Relaxed crystal structures

V3BC (P21/m), relaxed in r2SCAN:
{"group": "P2_1/m", "cell": {"a": 4.44, "b": 2.923, "c": 7.849, "beta": 97.26}, "sites": [["V", "2e", 0.6449, 0.25, 0.1187], ["V", "2e", 0.1791, 0.75, 0.2379], ["V", "2e", 0.2628, 0.25, 0.5591], ["C", "2e", 0.4605, 0.25, 0.3423], ["B", "2e", 0.1054, 0.25, 0.0204]]}

V3BC (C2/m), relaxed in r2SCAN:
{"group": "C2/m", "cell": {"a": 10.77, "b": 2.935, "c": 7.097, "beta": 116.26}, "sites": [["V", "4i", 0.0666, 0, 0.7723], ["V", "4i", 0.6297, 0, 0.1381], ["V", "4i", 0.3463, 0, 0.4538], ["C", "4i", 0.1376, 0, 0.3414], ["B", "4i", 0.265, 0, 0.0742]]}
